Relaxed point defects in Ni3P2O8 (R-3m)

Each is one defect in a periodic cell, named by the atoms that it adds and removes. Nearby atoms may have rearranged, and its site needn't be the most stable one. Unless it was free, the lattice is the bulk crystal's, which may come from another functional.

One interstitial Li atom (LiNi18O48P12), relaxed in r2SCAN+U with the lattice free:
79
Lattice="2.89 1.6441 -8.7826 8.6721 -4.9496 -0.0024 -0.0004 -9.8998 -0.0066" pbc="T T T"
O 4.195 -8.967 -7.666
O 7.436 -8.995 -7.661
O 8.717 -6.802 -7.663
O 2.923 -6.744 -7.654
O 7.083 -4.047 -7.657
O 10.327 -4.019 -7.663
O 5.802 -1.853 -7.658
O 8.711 -11.552 -7.608
O 9.993 -9.019 -7.646
O 5.807 -6.601 -7.603
O 4.525 -4.07 -7.64
O 2.924 -1.67 -7.59
P 8.707 -8.269 -7.2
P 2.924 -8.244 -7.203
P 5.812 -3.32 -7.195
Li 2.922 -4.965 -6.598
P 8.711 -11.546 -6.011
P 5.808 -6.598 -6.005
P 2.922 -1.673 -6
O 10 -10.797 -5.565
O 8.71 -8.264 -5.602
O 2.923 -8.246 -5.612
O 4.52 -5.849 -5.558
O 5.811 -3.313 -5.598
O 7.441 -10.818 -5.549
O 5.799 -8.064 -5.542
O 7.078 -5.87 -5.543
O 10.323 -5.899 -5.539
O 2.924 -3.172 -5.548
O 8.72 -3.113 -5.541
O 4.192 -0.948 -5.536
Ni 5.811 -11.552 -4.414
Ni 1.479 -9.083 -4.413
Ni 4.363 -9.079 -4.41
Ni 7.249 -9.075 -4.408
Ni 8.703 -6.605 -4.407
Ni 7.268 -4.13 -4.407
Ni 2.93 -6.638 -4.32
Ni 1.458 -4.126 -4.329
Ni 4.398 -4.126 -4.329
O 7.408 -12.288 -3.285
O 2.919 -10.077 -3.276
O 8.689 -10.085 -3.276
O 4.571 -7.35 -3.255
O 1.284 -7.348 -3.27
O 7.113 -7.338 -3.272
O 5.835 -5.139 -3.262
O 1.646 -2.379 -3.262
O 4.195 -2.379 -3.26
O 5.797 -9.904 -3.215
O 8.708 -4.958 -3.207
O 2.938 -4.95 -3.187
P 8.686 -11.561 -2.834
P 5.838 -6.613 -2.808
P 2.92 -1.646 -2.808
P 5.789 -9.896 -1.615
P 8.708 -4.963 -1.607
P 2.946 -4.946 -1.59
O 8.693 -11.559 -1.238
O 5.792 -11.37 -1.16
O 1.31 -9.18 -1.158
O 4.513 -9.171 -1.152
O 7.055 -9.158 -1.168
O 5.831 -6.606 -1.207
O 1.677 -4.209 -1.151
O 7.434 -4.23 -1.156
O 2.92 -1.652 -1.209
O 2.943 -6.424 -1.149
O 8.709 -6.432 -1.146
O 4.225 -4.221 -1.139
Ni 7.232 -12.381 -0.095
Ni 8.699 -9.872 -0.101
Ni 1.499 -7.431 -0.092
Ni 4.362 -12.379 -0.015
Ni 2.924 -9.903 -0.016
Ni 4.38 -7.434 -0.014
Ni 7.265 -7.433 -0.013
Ni 5.819 -4.956 -0.01
Ni 1.478 -2.479 -0.008
